Relaxed structures: AgInSnTe4

In AgInSnTe4, every Te atom was replaced by S or Se. Each began in the structure of AgInSnTe4, and the atoms and the lattice relaxed within its symmetry.

AgInSnTe4 (I-4), relaxed in r2SCAN (our DFT code):
{"group": "I-4", "cell": {"a": 6.316, "c": 12.357}, "sites": [["Ag", "2a", 0, 0, 0], ["In", "2d", 0, 0.5, 0.75], ["Sn", "2b", 0, 0, 0.5], ["Te", "8g", 0.2241, 0.2719, 0.3645]]}

AgInSnTe4 (I-4), relaxed in PBEsol (our DFT code):
{"group": "I-4", "cell": {"a": 6.166, "c": 12.188}, "sites": [["Ag", "2a", 0, 0, 0], ["In", "2d", 0, 0.5, 0.75], ["Sn", "2b", 0, 0, 0.5], ["Te", "8g", 0.2146, 0.7177, 0.1388]]}

AgInSnTe4 (I-4), relaxed in LDA (VASP):
{"group": "I-4", "cell": {"a": 6.1, "c": 12.085}, "sites": [["Ag", "2a", 0, 0, 0], ["In", "2d", 0, 0.5, 0.75], ["Sn", "2b", 0, 0, 0.5], ["Te", "8g", 0.2114, 0.7175, 0.1394]]}

AgInSnTe4 (I-4), relaxed in r2SCAN+SOC (our DFT code):
{"group": "I-4", "cell": {"a": 6.317, "c": 12.374}, "sites": [["Ag", "2a", 0, 0, 0], ["In", "2d", 0, 0.5, 0.75], ["Sn", "2b", 0, 0, 0.5], ["Te", "8g", 0.2244, 0.2722, 0.3645]]}

AgInSnS4 (I-4), relaxed in PBEsol (our DFT code):
{"group": "I-4", "cell": {"a": 5.598, "c": 10.876}, "sites": [["Ag", "2a", 0, 0, 0], ["In", "2d", 0, 0.5, 0.75], ["S", "8g", 0.2224, 0.2632, 0.3654], ["Sn", "2b", 0, 0, 0.5]]}

AgInSnS4 (I-4), relaxed in LDA (VASP):
{"group": "I-4", "cell": {"a": 5.5, "c": 10.791}, "sites": [["Ag", "2a", 0, 0, 0], ["In", "2d", 0, 0.5, 0.75], ["S", "8g", 0.2193, 0.2702, 0.3634], ["Sn", "2b", 0, 0, 0.5]]}

AgInSnS4 (I-4), relaxed in r2SCAN+SOC (our DFT code):
{"group": "I-4", "cell": {"a": 5.729, "c": 10.885}, "sites": [["Ag", "2a", 0, 0, 0], ["In", "2d", 0, 0.5, 0.75], ["S", "8g", 0.2261, 0.2514, 0.3674], ["Sn", "2b", 0, 0, 0.5]]}

AgInSnSe4 (I-4), relaxed in r2SCAN (our DFT code):
{"group": "I-4", "cell": {"a": 5.939, "c": 11.388}, "sites": [["Ag", "2a", 0, 0, 0], ["In", "2d", 0, 0.5, 0.75], ["Se", "8g", 0.2218, 0.2617, 0.3644], ["Sn", "2b", 0, 0, 0.5]]}

AgInSnSe4 (I-4), relaxed in PBEsol (our DFT code):
{"group": "I-4", "cell": {"a": 5.796, "c": 11.332}, "sites": [["Ag", "2a", 0, 0, 0], ["In", "2d", 0, 0.5, 0.75], ["Se", "8g", 0.2165, 0.2751, 0.3617], ["Sn", "2b", 0, 0, 0.5]]}

AgInSnSe4 (I-4), relaxed in LDA (VASP):
{"group": "I-4", "cell": {"a": 5.712, "c": 11.243}, "sites": [["Ag", "2a", 0, 0, 0], ["In", "2d", 0, 0.5, 0.75], ["Se", "8g", 0.2147, 0.2803, 0.3604], ["Sn", "2b", 0, 0, 0.5]]}

AgInSnSe4 (I-4), relaxed in r2SCAN+SOC (our DFT code):
{"group": "I-4", "cell": {"a": 5.937, "c": 11.39}, "sites": [["Ag", "2a", 0, 0, 0], ["In", "2d", 0, 0.5, 0.75], ["Se", "8g", 0.2219, 0.2618, 0.3644], ["Sn", "2b", 0, 0, 0.5]]}
